Relaxed structures from a DFT study of an adlayer of CHC on N/Ti-terminated TiN(100)

They can include metastable forms and reference structures, such as a clean host or a free molecule. Learned potentials proposed many of the starting structures, and made any amorphous part.

A slab (C12H6N48Ti48), relaxed in rev-vdW-DF2 with the first 48 atoms held:
114
Lattice="10.7848 0 0 -4.148 9.9552 0 0 0 25" pbc="T T F"
N 0.01 0 6
Ti 2.084 0.415 6
N 4.158 0.83 6
Ti 6.232 1.244 6
N 8.306 1.659 6
Ti -0.405 2.074 6
N 1.669 2.489 6
Ti 3.743 2.904 6
N 5.817 3.318 6
Ti 7.891 3.733 6
N -0.82 4.148 6
Ti 1.254 4.563 6
N 3.328 4.978 6
Ti 5.402 5.392 6
N 7.476 5.807 6
Ti -1.234 6.222 6
N 0.84 6.637 6
Ti 2.914 7.052 6
N 4.988 7.466 6
Ti 7.062 7.881 6
N -1.649 8.296 6
Ti 0.425 8.711 6
N 2.499 9.126 6
Ti 4.573 9.54 6
Ti 0.01 0 8.115
N 2.084 0.415 8.115
Ti 4.158 0.83 8.115
N 6.232 1.244 8.115
Ti 8.306 1.659 8.115
N -0.405 2.074 8.115
Ti 1.669 2.489 8.115
N 3.743 2.904 8.115
Ti 5.817 3.318 8.115
N 7.891 3.733 8.115
Ti -0.82 4.148 8.115
N 1.254 4.563 8.115
Ti 3.328 4.978 8.115
N 5.402 5.392 8.115
Ti 7.476 5.807 8.115
N -1.234 6.222 8.115
Ti 0.84 6.637 8.115
N 2.914 7.052 8.115
Ti 4.988 7.466 8.115
N 7.062 7.881 8.115
Ti -1.649 8.296 8.115
N 0.425 8.711 8.115
Ti 2.499 9.126 8.115
N 4.573 9.54 8.115
Ti 2.055 0.402 10.238
N 4.158 0.828 10.245
Ti 6.259 1.26 10.222
Ti -0.408 2.034 10.241
Ti 3.78 2.94 10.228
N 5.815 3.318 10.248
Ti 7.828 3.707 10.212
N -0.823 4.145 10.24
Ti 1.289 4.579 10.215
Ti 5.363 5.391 10.202
N 7.469 5.824 10.246
Ti -1.232 6.266 10.197
Ti 7.037 7.931 10.248
Ti 0.437 8.688 10.221
Ti 4.592 9.549 10.248
N 0.011 0.007 10.263
N 8.312 1.661 10.263
N 1.673 2.485 10.268
N 3.326 4.967 10.281
N 0.845 6.636 10.252
Ti 2.935 7.016 10.267
N 4.983 7.476 10.279
N -1.652 8.309 10.269
N 2.509 9.118 10.274
Ti 4.163 0.819 12.217
Ti -0.827 4.145 12.205
N 5.391 5.383 12.23
Ti 7.535 5.859 12.222
N -1.278 6.173 12.24
N 6.212 1.203 12.293
N 3.811 2.844 12.262
N 7.889 3.799 12.265
N 1.197 4.589 12.263
N 2.867 6.97 12.281
N 7.066 7.878 12.349
N 0.472 8.746 12.274
N 4.596 9.602 12.282
N 2.116 0.416 12.377
Ti 8.29 1.685 12.38
N -0.402 2.108 12.383
Ti 1.653 2.507 12.371
Ti 0.793 6.647 12.355
Ti -1.597 8.296 12.432
Ti 2.508 9.117 12.379
Ti 0.029 0.005 12.479
Ti 3.299 4.843 12.646
Ti 4.904 7.487 12.639
Ti 5.861 3.251 12.777
C 5.23 5.663 13.642
C 7.094 2.462 14.341
C 2.435 3.755 14.297
C 5.097 4.481 14.347
C -0.641 7.556 14.264
C 3.763 8.263 14.295
C -4.078 9.821 14.576
C 8.077 1.887 14.837
C 1.825 2.81 14.824
C 0.247 6.882 14.82
C 2.811 8.864 14.823
H 8.859 1.39 15.391
H 1.345 2.029 15.394
H 4.914 4.457 15.423
H 0.908 6.373 15.501
H 2.096 9.324 15.481
C -3.997 9.657 15.792
H -3.935 9.48 16.849

A slab (C16H8N48Ti48), relaxed in rev-vdW-DF2 with the first 48 atoms held:
120
Lattice="10.7848 0 0 -4.148 9.9552 0 0 0 25" pbc="T T F"
N 0.01 0 6
Ti 2.084 0.415 6
N 4.158 0.83 6
Ti 6.232 1.244 6
N 8.306 1.659 6
Ti -0.405 2.074 6
N 1.669 2.489 6
Ti 3.743 2.904 6
N 5.817 3.318 6
Ti 7.891 3.733 6
N -0.82 4.148 6
Ti 1.254 4.563 6
N 3.328 4.978 6
Ti 5.402 5.392 6
N 7.476 5.807 6
Ti -1.234 6.222 6
N 0.84 6.637 6
Ti 2.914 7.052 6
N 4.988 7.466 6
Ti 7.062 7.881 6
N -1.649 8.296 6
Ti 0.425 8.711 6
N 2.499 9.126 6
Ti 4.573 9.54 6
Ti 0.01 0 8.115
N 2.084 0.415 8.115
Ti 4.158 0.83 8.115
N 6.232 1.244 8.115
Ti 8.306 1.659 8.115
N -0.405 2.074 8.115
Ti 1.669 2.489 8.115
N 3.743 2.904 8.115
Ti 5.817 3.318 8.115
N 7.891 3.733 8.115
Ti -0.82 4.148 8.115
N 1.254 4.563 8.115
Ti 3.328 4.978 8.115
N 5.402 5.392 8.115
Ti 7.476 5.807 8.115
N -1.234 6.222 8.115
Ti 0.84 6.637 8.115
N 2.914 7.052 8.115
Ti 4.988 7.466 8.115
N 7.062 7.881 8.115
Ti -1.649 8.296 8.115
N 0.425 8.711 8.115
Ti 2.499 9.126 8.115
N 4.573 9.54 8.115
Ti 2.085 0.45 10.25
N 4.163 0.84 10.244
Ti 6.227 1.28 10.238
Ti -0.374 2.068 10.23
N 1.673 2.486 10.212
N 5.805 3.32 10.215
Ti 7.855 3.718 10.225
N -0.829 4.142 10.241
Ti 1.258 4.526 10.206
Ti -1.237 6.229 10.211
Ti 0.43 8.732 10.236
Ti 4.592 9.541 10.242
N 0.023 0 10.255
N 8.313 1.658 10.254
Ti 3.74 2.905 10.278
N 3.317 4.97 10.264
Ti 5.382 5.371 10.255
N 7.464 5.808 10.271
N 0.834 6.641 10.258
Ti 2.928 7.034 10.262
N 4.986 7.464 10.292
Ti 7.046 7.894 10.261
N -1.65 8.306 10.271
N 2.509 9.126 10.268
N 1.219 4.578 12.24
N 2.139 0.44 12.303
N 6.256 1.216 12.271
N -0.419 2.066 12.261
N 3.715 2.907 12.293
N 7.892 3.742 12.258
Ti -0.795 4.146 12.337
N 5.359 5.341 12.296
Ti 7.531 5.791 12.312
N -1.27 6.174 12.268
Ti 0.773 6.704 12.348
N 2.86 6.996 12.29
N 0.47 8.767 12.277
N 4.614 9.595 12.276
Ti 0.055 0.028 12.41
Ti 4.148 0.865 12.389
Ti 8.296 1.662 12.376
Ti 3.172 4.888 12.406
N 7.083 7.908 12.376
Ti -1.617 8.29 12.434
Ti 2.528 9.098 12.367
Ti 4.947 7.482 12.615
Ti 1.55 2.56 13.06
Ti 5.989 3.198 13.071
C 5.632 5.767 13.643
C 0.122 3.567 14.339
C -0.678 7.662 14.284
C 3.854 8.25 14.311
C 0.65 0.597 14.388
C 4.542 1.474 14.381
C 7.425 2.303 14.374
C 2.525 3.894 14.436
C 6.263 4.835 14.422
C -0.805 4.236 14.813
C 2.907 8.848 14.849
C 8.371 1.669 14.854
C 3.037 4.942 14.863
C 0.228 7.068 14.891
C 1.293 1.202 15.26
C 4.996 2.16 15.309
H 9.179 1.169 15.359
H -1.553 4.778 15.359
H 6.596 5.058 15.44
H 3.449 5.797 15.371
H 2.17 9.352 15.45
H 0.911 6.596 15.575
H 1.792 1.608 16.12
H 5.283 2.65 16.22

A slab (C16H8N48Ti48), relaxed in rev-vdW-DF2 with the first 48 atoms held:
120
Lattice="10.7848 0 0 -4.148 9.9552 0 0 0 25" pbc="T T F"
N 0.01 0 6
Ti 2.084 0.415 6
N 4.158 0.83 6
Ti 6.232 1.244 6
N 8.306 1.659 6
Ti -0.405 2.074 6
N 1.669 2.489 6
Ti 3.743 2.904 6
N 5.817 3.318 6
Ti 7.891 3.733 6
N -0.82 4.148 6
Ti 1.254 4.563 6
N 3.328 4.978 6
Ti 5.402 5.392 6
N 7.476 5.807 6
Ti -1.234 6.222 6
N 0.84 6.637 6
Ti 2.914 7.052 6
N 4.988 7.466 6
Ti 7.062 7.881 6
N -1.649 8.296 6
Ti 0.425 8.711 6
N 2.499 9.126 6
Ti 4.573 9.54 6
Ti 0.01 0 8.115
N 2.084 0.415 8.115
Ti 4.158 0.83 8.115
N 6.232 1.244 8.115
Ti 8.306 1.659 8.115
N -0.405 2.074 8.115
Ti 1.669 2.489 8.115
N 3.743 2.904 8.115
Ti 5.817 3.318 8.115
N 7.891 3.733 8.115
Ti -0.82 4.148 8.115
N 1.254 4.563 8.115
Ti 3.328 4.978 8.115
N 5.402 5.392 8.115
Ti 7.476 5.807 8.115
N -1.234 6.222 8.115
Ti 0.84 6.637 8.115
N 2.914 7.052 8.115
Ti 4.988 7.466 8.115
N 7.062 7.881 8.115
Ti -1.649 8.296 8.115
N 0.425 8.711 8.115
Ti 2.499 9.126 8.115
N 4.573 9.54 8.115
N 4.157 0.829 10.23
Ti 6.22 1.247 10.228
Ti -0.373 2.075 10.236
N 1.672 2.484 10.222
Ti 7.881 3.754 10.225
N -0.819 4.147 10.245
Ti 1.263 4.526 10.229
N 7.461 5.817 10.247
Ti -1.26 6.225 10.226
Ti 2.917 7.029 10.245
Ti 7.061 7.882 10.246
Ti 0.417 8.723 10.228
Ti 4.593 9.545 10.237
N 0.021 0.004 10.256
Ti 2.084 0.443 10.26
N 8.306 1.667 10.264
Ti 3.718 2.886 10.252
N 5.813 3.317 10.281
N 3.331 4.966 10.267
Ti 5.403 5.39 10.253
N 0.832 6.633 10.263
N 4.984 7.466 10.292
N -1.652 8.301 10.284
N 2.508 9.118 10.261
N 6.213 1.189 12.244
N 7.919 3.788 12.249
N 1.249 4.581 12.248
N 0.464 8.751 12.246
N 2.121 0.427 12.302
N -0.435 2.075 12.263
N 3.754 2.87 12.291
N -1.275 6.177 12.25
N 2.858 6.99 12.277
N 4.608 9.609 12.274
Ti 0.039 0.028 12.418
Ti 4.14 0.841 12.449
Ti 8.276 1.664 12.375
Ti -0.836 4.155 12.358
Ti 3.312 4.919 12.4
N 5.377 5.373 12.363
Ti 0.821 6.669 12.364
N 7.06 7.912 12.361
Ti 2.522 9.108 12.359
Ti 5.875 3.287 12.45
Ti 7.443 5.826 12.466
Ti 4.946 7.495 12.455
Ti -1.607 8.264 12.457
Ti 1.559 2.61 13.051
C 6.928 2.584 14.232
C -0.555 7.581 14.235
C 0.129 3.573 14.336
C 3.934 8.173 14.259
C 0.534 0.614 14.383
C 2.673 3.849 14.418
C 4.21 0.856 14.529
C 7.235 5.97 14.544
C 7.865 1.961 14.764
C -0.821 4.21 14.807
C 3.373 4.781 14.848
C 0.381 6.967 14.779
C 3.01 8.792 14.816
C 1.074 1.277 15.282
H -1.63 4.743 15.285
H 8.592 1.492 15.407
H 3.994 5.501 15.357
H 1.086 6.487 15.436
H 2.268 9.298 15.413
C 7.009 6.162 15.737
C 4.297 0.883 15.755
H 1.481 1.735 16.163
H 4.369 0.915 16.826
H 6.833 6.339 16.78

A slab (C16H8N48Ti48), relaxed in rev-vdW-DF2 with the first 48 atoms held:
120
Lattice="10.7848 0 0 -4.148 9.9552 0 0 0 25" pbc="T T F"
N 0.01 0 6
Ti 2.084 0.415 6
N 4.158 0.83 6
Ti 6.232 1.244 6
N 8.306 1.659 6
Ti -0.405 2.074 6
N 1.669 2.489 6
Ti 3.743 2.904 6
N 5.817 3.318 6
Ti 7.891 3.733 6
N -0.82 4.148 6
Ti 1.254 4.563 6
N 3.328 4.978 6
Ti 5.402 5.392 6
N 7.476 5.807 6
Ti -1.234 6.222 6
N 0.84 6.637 6
Ti 2.914 7.052 6
N 4.988 7.466 6
Ti 7.062 7.881 6
N -1.649 8.296 6
Ti 0.425 8.711 6
N 2.499 9.126 6
Ti 4.573 9.54 6
Ti 0.01 0 8.115
N 2.084 0.415 8.115
Ti 4.158 0.83 8.115
N 6.232 1.244 8.115
Ti 8.306 1.659 8.115
N -0.405 2.074 8.115
Ti 1.669 2.489 8.115
N 3.743 2.904 8.115
Ti 5.817 3.318 8.115
N 7.891 3.733 8.115
Ti -0.82 4.148 8.115
N 1.254 4.563 8.115
Ti 3.328 4.978 8.115
N 5.402 5.392 8.115
Ti 7.476 5.807 8.115
N -1.234 6.222 8.115
Ti 0.84 6.637 8.115
N 2.914 7.052 8.115
Ti 4.988 7.466 8.115
N 7.062 7.881 8.115
Ti -1.649 8.296 8.115
N 0.425 8.711 8.115
Ti 2.499 9.126 8.115
N 4.573 9.54 8.115
N 4.169 0.833 10.241
Ti 6.232 1.257 10.236
N 8.316 1.651 10.246
Ti -0.368 2.038 10.201
N 1.68 2.485 10.249
N 5.805 3.314 10.212
Ti 7.825 3.703 10.184
N -0.829 4.144 10.23
Ti 1.278 4.544 10.214
Ti -1.257 6.287 10.201
Ti 7.04 7.91 10.233
Ti 0.414 8.722 10.236
N 0.03 0.006 10.281
Ti 2.094 0.411 10.254
Ti 3.759 2.897 10.263
N 3.319 4.974 10.256
Ti 5.364 5.383 10.256
N 7.459 5.8 10.262
N 0.828 6.636 10.258
Ti 2.911 7.048 10.254
N 4.978 7.461 10.273
N -1.653 8.309 10.261
N 2.506 9.125 10.279
Ti 4.604 9.531 10.262
N 7.892 3.729 12.233
Ti -0.79 4.125 12.182
N 2.166 0.437 12.31
N 6.273 1.203 12.278
N -0.417 2.135 12.271
N 3.775 2.901 12.265
N 1.166 4.561 12.281
N 5.358 5.341 12.299
Ti 7.541 5.666 12.297
N -1.309 6.177 12.278
N 2.84 6.989 12.295
N 7.065 7.873 12.264
N 0.45 8.747 12.31
N 4.618 9.621 12.276
Ti 4.184 0.857 12.374
Ti 8.301 1.655 12.361
Ti 3.176 4.923 12.377
Ti 0.768 6.681 12.357
Ti 2.527 9.082 12.387
Ti 0.135 0.123 12.595
Ti 4.943 7.507 12.714
Ti -1.579 8.29 12.787
Ti 1.694 2.543 12.852
Ti 5.978 3.18 13.058
C 5.606 5.708 13.649
C 6.739 8.094 13.655
C 0.658 1.196 14.343
C 2.494 3.865 14.319
C 3.745 8.272 14.341
C 4.552 1.467 14.38
C 7.461 2.354 14.367
C 6.328 4.811 14.389
C -0.44 7.439 14.353
C -2.98 8.606 14.357
C 3.052 4.851 14.827
C 8.412 1.763 14.89
C 0.417 6.737 14.909
C 2.805 8.902 14.854
C 1.127 2.031 15.145
C 4.994 2.154 15.312
H 6.686 5.022 15.399
H 3.492 5.637 15.415
H -3.031 8.844 15.419
H 2.064 9.437 15.424
H 9.178 1.266 15.455
H 1.071 6.176 15.55
H 1.393 2.519 16.064
H 5.28 2.644 16.223

A slab (C16H8N48Ti48), relaxed in rev-vdW-DF2 with the first 48 atoms held:
120
Lattice="10.7848 0 0 -4.148 9.9552 0 0 0 25" pbc="T T F"
N 0.01 0 6
Ti 2.084 0.415 6
N 4.158 0.83 6
Ti 6.232 1.244 6
N 8.306 1.659 6
Ti -0.405 2.074 6
N 1.669 2.489 6
Ti 3.743 2.904 6
N 5.817 3.318 6
Ti 7.891 3.733 6
N -0.82 4.148 6
Ti 1.254 4.563 6
N 3.328 4.978 6
Ti 5.402 5.392 6
N 7.476 5.807 6
Ti -1.234 6.222 6
N 0.84 6.637 6
Ti 2.914 7.052 6
N 4.988 7.466 6
Ti 7.062 7.881 6
N -1.649 8.296 6
Ti 0.425 8.711 6
N 2.499 9.126 6
Ti 4.573 9.54 6
Ti 0.01 0 8.115
N 2.084 0.415 8.115
Ti 4.158 0.83 8.115
N 6.232 1.244 8.115
Ti 8.306 1.659 8.115
N -0.405 2.074 8.115
Ti 1.669 2.489 8.115
N 3.743 2.904 8.115
Ti 5.817 3.318 8.115
N 7.891 3.733 8.115
Ti -0.82 4.148 8.115
N 1.254 4.563 8.115
Ti 3.328 4.978 8.115
N 5.402 5.392 8.115
Ti 7.476 5.807 8.115
N -1.234 6.222 8.115
Ti 0.84 6.637 8.115
N 2.914 7.052 8.115
Ti 4.988 7.466 8.115
N 7.062 7.881 8.115
Ti -1.649 8.296 8.115
N 0.425 8.711 8.115
Ti 2.499 9.126 8.115
N 4.573 9.54 8.115
Ti 2.089 0.439 10.241
N 4.17 0.829 10.246
Ti 6.234 1.27 10.237
Ti -0.39 2.086 10.235
N 1.674 2.48 10.245
N 5.811 3.316 10.212
Ti 7.86 3.726 10.232
N -0.837 4.152 10.224
Ti 1.249 4.504 10.199
Ti -1.256 6.231 10.199
N 0.837 6.635 10.248
Ti 2.956 7.037 10.243
N -1.653 8.308 10.245
Ti 0.423 8.737 10.228
Ti 4.591 9.546 10.248
N 0.021 0.01 10.268
N 8.314 1.661 10.261
Ti 3.757 2.89 10.268
N 3.321 4.962 10.255
Ti 5.388 5.368 10.258
N 7.462 5.812 10.283
N 4.99 7.465 10.292
Ti 7.046 7.899 10.262
N 2.508 9.12 10.269
N 1.193 4.543 12.24
Ti 0.806 6.657 12.226
N 2.151 0.428 12.283
N 6.263 1.199 12.272
N -0.416 2.132 12.282
N 3.752 2.888 12.269
N 7.879 3.755 12.253
N 5.354 5.338 12.294
Ti 7.533 5.804 12.334
N -1.253 6.239 12.292
N 2.867 6.968 12.266
N 4.617 9.598 12.29
Ti 0.049 0.047 12.413
Ti 4.18 0.841 12.39
Ti 8.292 1.671 12.391
Ti -0.794 4.155 12.414
Ti 3.183 4.881 12.39
N 7.06 7.919 12.357
N 0.454 8.697 12.351
Ti 2.532 9.081 12.368
Ti -1.624 8.298 12.48
Ti 4.948 7.477 12.625
Ti 1.655 2.477 12.872
Ti 5.98 3.203 13.064
C 5.619 5.754 13.651
C 0.633 0.872 14.304
C 2.411 3.842 14.337
C 3.804 8.224 14.308
C 4.541 1.481 14.376
C 7.418 2.317 14.372
C 6.241 4.814 14.427
C -0.778 4.422 14.478
C -1.53 8.207 14.547
C 2.9 4.879 14.817
C 2.83 8.79 14.835
C 8.367 1.694 14.861
C 1.17 1.655 15.112
C 4.971 2.183 15.303
H 9.175 1.217 15.386
H 6.614 5.025 15.431
H 3.251 5.719 15.392
H 2.064 9.259 15.43
C -0.77 4.749 15.664
C -1.432 8.135 15.77
H 1.523 2.134 16.006
H 5.243 2.678 16.216
H -0.763 5.015 16.702
H -1.366 8.093 16.84

A slab (C20H10N48Ti48), relaxed in rev-vdW-DF2 with the first 48 atoms held:
126
Lattice="10.7848 0 0 -4.148 9.9552 0 0 0 25" pbc="T T F"
N 0.01 0 6
Ti 2.084 0.415 6
N 4.158 0.83 6
Ti 6.232 1.244 6
N 8.306 1.659 6
Ti -0.405 2.074 6
N 1.669 2.489 6
Ti 3.743 2.904 6
N 5.817 3.318 6
Ti 7.891 3.733 6
N -0.82 4.148 6
Ti 1.254 4.563 6
N 3.328 4.978 6
Ti 5.402 5.392 6
N 7.476 5.807 6
Ti -1.234 6.222 6
N 0.84 6.637 6
Ti 2.914 7.052 6
N 4.988 7.466 6
Ti 7.062 7.881 6
N -1.649 8.296 6
Ti 0.425 8.711 6
N 2.499 9.126 6
Ti 4.573 9.54 6
Ti 0.01 0 8.115
N 2.084 0.415 8.115
Ti 4.158 0.83 8.115
N 6.232 1.244 8.115
Ti 8.306 1.659 8.115
N -0.405 2.074 8.115
Ti 1.669 2.489 8.115
N 3.743 2.904 8.115
Ti 5.817 3.318 8.115
N 7.891 3.733 8.115
Ti -0.82 4.148 8.115
N 1.254 4.563 8.115
Ti 3.328 4.978 8.115
N 5.402 5.392 8.115
Ti 7.476 5.807 8.115
N -1.234 6.222 8.115
Ti 0.84 6.637 8.115
N 2.914 7.052 8.115
Ti 4.988 7.466 8.115
N 7.062 7.881 8.115
Ti -1.649 8.296 8.115
N 0.425 8.711 8.115
Ti 2.499 9.126 8.115
N 4.573 9.54 8.115
Ti 2.086 0.418 10.238
Ti 6.217 1.261 10.239
N 8.304 1.664 10.249
Ti -0.385 2.071 10.231
N 5.813 3.323 10.221
Ti 7.855 3.751 10.242
Ti 1.269 4.553 10.216
Ti 5.401 5.395 10.246
Ti -1.253 6.241 10.238
Ti 2.938 7.045 10.246
N -1.656 8.3 10.225
Ti 0.391 8.729 10.245
Ti 4.584 9.525 10.218
N 4.156 0.831 10.262
N 1.674 2.489 10.261
Ti 3.758 2.888 10.319
N -0.823 4.149 10.253
N 3.334 4.967 10.273
N 7.472 5.809 10.264
N 0.838 6.646 10.25
N 4.992 7.464 10.263
Ti 7.072 7.866 10.324
N 2.496 9.124 10.254
N -4.133 9.945 10.254
N 1.247 4.644 12.23
N 4.569 9.6 12.246
N 2.07 0.404 12.284
N 6.254 1.189 12.274
N -0.446 2.026 12.252
N 3.798 2.906 12.268
N 7.926 3.768 12.264
N 5.375 5.396 12.294
N -1.219 6.175 12.269
N 2.879 6.994 12.259
N 7.073 7.875 12.283
N 0.454 8.752 12.268
Ti 8.296 1.671 12.366
Ti -0.788 4.136 12.355
Ti 0.814 6.66 12.365
Ti 2.538 9.116 12.364
Ti 10.746 0.002 12.452
Ti 3.258 4.941 12.483
Ti 4.17 0.836 12.611
Ti 7.492 5.815 12.612
Ti 1.617 2.568 12.796
Ti 4.924 7.532 12.829
Ti -1.491 8.208 13.04
Ti 6.007 3.202 13.05
C 2.105 0.767 13.696
C 5.446 5.721 13.697
C 7.494 2.336 14.343
C 0.273 3.352 14.285
C 2.535 3.749 14.331
C -0.034 7.353 14.336
C 3.518 8.281 14.301
C 4.786 1.612 14.432
C 6.132 4.76 14.43
C -2.677 6.588 14.428
C 6.191 9.212 14.352
C -1.394 9.752 14.443
C -0.617 4.043 14.805
C 2.617 8.979 14.794
C 8.414 1.702 14.87
C 3.129 4.655 14.938
C 0.832 6.68 14.899
C 5.767 8.45 15.233
H 9.177 1.166 15.403
C 5.152 2.345 15.359
H -1.318 4.618 15.382
C -2.337 7.338 15.353
H 1.917 9.573 15.354
H 6.381 4.93 15.48
H 1.508 6.096 15.491
H -1.162 9.927 15.496
H 3.605 5.334 15.62
H 5.509 7.878 16.104
H 5.408 2.83 16.281
H -2.09 7.848 16.264

A slab (C20H10N48Ti48), relaxed in rev-vdW-DF2 with the first 48 atoms held:
126
Lattice="10.7848 0 0 -4.148 9.9552 0 0 0 25" pbc="T T F"
N 0.01 0 6
Ti 2.084 0.415 6
N 4.158 0.83 6
Ti 6.232 1.244 6
N 8.306 1.659 6
Ti -0.405 2.074 6
N 1.669 2.489 6
Ti 3.743 2.904 6
N 5.817 3.318 6
Ti 7.891 3.733 6
N -0.82 4.148 6
Ti 1.254 4.563 6
N 3.328 4.978 6
Ti 5.402 5.392 6
N 7.476 5.807 6
Ti -1.234 6.222 6
N 0.84 6.637 6
Ti 2.914 7.052 6
N 4.988 7.466 6
Ti 7.062 7.881 6
N -1.649 8.296 6
Ti 0.425 8.711 6
N 2.499 9.126 6
Ti 4.573 9.54 6
Ti 0.01 0 8.115
N 2.084 0.415 8.115
Ti 4.158 0.83 8.115
N 6.232 1.244 8.115
Ti 8.306 1.659 8.115
N -0.405 2.074 8.115
Ti 1.669 2.489 8.115
N 3.743 2.904 8.115
Ti 5.817 3.318 8.115
N 7.891 3.733 8.115
Ti -0.82 4.148 8.115
N 1.254 4.563 8.115
Ti 3.328 4.978 8.115
N 5.402 5.392 8.115
Ti 7.476 5.807 8.115
N -1.234 6.222 8.115
Ti 0.84 6.637 8.115
N 2.914 7.052 8.115
Ti 4.988 7.466 8.115
N 7.062 7.881 8.115
Ti -1.649 8.296 8.115
N 0.425 8.711 8.115
Ti 2.499 9.126 8.115
N 4.573 9.54 8.115
Ti 2.082 0.403 10.218
Ti 6.205 1.268 10.243
Ti -0.385 2.059 10.23
N 5.809 3.317 10.218
Ti 7.868 3.745 10.238
Ti 1.281 4.571 10.223
N 3.335 4.978 10.249
Ti 5.401 5.375 10.227
Ti -1.238 6.242 10.236
Ti 2.932 7.061 10.249
N -1.65 8.293 10.214
N 2.489 9.129 10.242
Ti 4.561 9.54 10.22
N 4.149 0.838 10.267
N 8.3 1.662 10.251
N 1.668 2.49 10.277
Ti 3.744 2.901 10.322
N -0.814 4.145 10.261
N 7.482 5.803 10.253
N 0.845 6.648 10.262
N 4.994 7.465 10.291
Ti 7.079 7.865 10.296
Ti 0.401 8.73 10.251
N -4.14 9.94 10.266
N 2.062 0.361 12.241
N -0.448 2.008 12.247
N 5.412 5.326 12.235
N 6.23 1.214 12.268
N 3.696 2.93 12.304
N 7.943 3.759 12.261
N 1.284 4.627 12.257
N -1.201 6.159 12.26
N 2.915 7.06 12.337
N 7.114 7.863 12.253
N 0.428 8.757 12.264
N 4.528 9.57 12.259
Ti 8.296 1.66 12.37
Ti -0.775 4.138 12.355
Ti 0.836 6.665 12.397
Ti 2.516 9.133 12.444
Ti 3.27 4.97 12.522
Ti 6.607 9.918 12.504
Ti 4.139 0.847 12.608
Ti 1.575 2.502 12.647
Ti 7.516 5.785 12.584
Ti 5.018 7.491 12.578
Ti -1.508 8.187 13.022
Ti 6.013 3.215 13.058
C 2.021 0.747 13.641
C 5.451 5.734 13.601
C 7.508 2.381 14.342
C 0.413 3.31 14.272
C -0.066 7.353 14.327
C 5.917 9.011 14.286
C 4.738 1.663 14.406
C 6.109 4.816 14.408
C -2.685 6.56 14.418
C -1.522 9.74 14.438
C 2.53 9.148 14.527
C 3.063 4.636 14.589
C 8.45 1.755 14.841
C -0.49 3.983 14.794
C 0.863 6.735 14.854
C 5.361 8.146 14.979
C 5.161 2.434 15.281
H 9.204 1.201 15.368
H -1.182 4.549 15.392
H 1.648 6.216 15.373
C -2.428 7.329 15.353
H 6.3 5.024 15.462
H -1.329 9.934 15.496
H 4.939 7.49 15.718
C 2.984 4.367 15.786
C 2.484 9.185 15.754
H 5.457 2.902 16.199
H -2.246 7.86 16.267
H 2.865 4.106 16.82
H 2.427 9.233 16.824

A slab (C20H10N48Ti48), relaxed in rev-vdW-DF2 with the first 48 atoms held:
126
Lattice="10.7848 0 0 -4.148 9.9552 0 0 0 25" pbc="T T F"
N 0.01 0 6
Ti 2.084 0.415 6
N 4.158 0.83 6
Ti 6.232 1.244 6
N 8.306 1.659 6
Ti -0.405 2.074 6
N 1.669 2.489 6
Ti 3.743 2.904 6
N 5.817 3.318 6
Ti 7.891 3.733 6
N -0.82 4.148 6
Ti 1.254 4.563 6
N 3.328 4.978 6
Ti 5.402 5.392 6
N 7.476 5.807 6
Ti -1.234 6.222 6
N 0.84 6.637 6
Ti 2.914 7.052 6
N 4.988 7.466 6
Ti 7.062 7.881 6
N -1.649 8.296 6
Ti 0.425 8.711 6
N 2.499 9.126 6
Ti 4.573 9.54 6
Ti 0.01 0 8.115
N 2.084 0.415 8.115
Ti 4.158 0.83 8.115
N 6.232 1.244 8.115
Ti 8.306 1.659 8.115
N -0.405 2.074 8.115
Ti 1.669 2.489 8.115
N 3.743 2.904 8.115
Ti 5.817 3.318 8.115
N 7.891 3.733 8.115
Ti -0.82 4.148 8.115
N 1.254 4.563 8.115
Ti 3.328 4.978 8.115
N 5.402 5.392 8.115
Ti 7.476 5.807 8.115
N -1.234 6.222 8.115
Ti 0.84 6.637 8.115
N 2.914 7.052 8.115
Ti 4.988 7.466 8.115
N 7.062 7.881 8.115
Ti -1.649 8.296 8.115
N 0.425 8.711 8.115
Ti 2.499 9.126 8.115
N 4.573 9.54 8.115
Ti 2.088 0.406 10.222
Ti 6.213 1.265 10.245
N 8.303 1.666 10.248
Ti -0.386 2.068 10.226
N 5.809 3.324 10.228
Ti 7.857 3.753 10.245
Ti 1.276 4.564 10.217
N 3.336 4.968 10.247
Ti 5.398 5.393 10.247
Ti -1.249 6.245 10.238
Ti 2.939 7.048 10.24
N -1.655 8.296 10.22
Ti 0.395 8.729 10.246
Ti 4.583 9.527 10.217
N -4.134 9.943 10.25
N 4.156 0.836 10.266
N 1.673 2.489 10.276
Ti 3.755 2.896 10.327
N -0.821 4.149 10.259
N 7.474 5.808 10.264
N 0.841 6.644 10.254
N 4.993 7.464 10.262
Ti 7.069 7.863 10.317
N 2.496 9.127 10.254
N -0.44 2.023 12.243
N 4.573 9.604 12.242
N 2.073 0.369 12.254
N 6.25 1.196 12.278
N 3.72 2.916 12.301
N 7.929 3.77 12.27
N 1.272 4.619 12.253
N 5.382 5.388 12.3
N -1.206 6.172 12.269
N 2.885 7.003 12.254
N 7.074 7.873 12.278
N 0.456 8.753 12.265
Ti 8.299 1.675 12.362
Ti -0.781 4.14 12.355
Ti 0.821 6.652 12.376
Ti 2.539 9.121 12.367
Ti 3.26 4.967 12.499
Ti 6.603 9.937 12.455
Ti 4.159 0.838 12.609
Ti 7.492 5.811 12.605
Ti 1.585 2.511 12.67
Ti 4.932 7.535 12.823
Ti -1.481 8.201 13.041
Ti 6.011 3.215 13.067
C 2.077 0.762 13.65
C 5.463 5.736 13.702
C 7.502 2.348 14.347
C 0.38 3.305 14.277
C -0.011 7.367 14.335
C 3.529 8.301 14.29
C 6.188 9.184 14.35
C 4.772 1.622 14.423
C 6.137 4.779 14.443
C -2.659 6.571 14.421
C -1.424 9.771 14.433
C 3.029 4.548 14.546
C -0.526 3.983 14.787
C 2.63 9.006 14.777
C 8.43 1.709 14.854
C 0.902 6.737 14.876
C 5.752 8.401 15.207
C 5.161 2.37 15.331
C -2.3 7.319 15.341
H 1.935 9.6 15.343
H 9.194 1.165 15.377
H -1.222 4.55 15.38
H 1.664 6.189 15.399
H 2.928 0.013 15.487
H 6.379 4.952 15.494
C 2.895 4.198 15.718
H 5.488 7.8 16.057
H 5.434 2.863 16.244
H -2.047 7.822 16.255
H 2.732 3.874 16.728
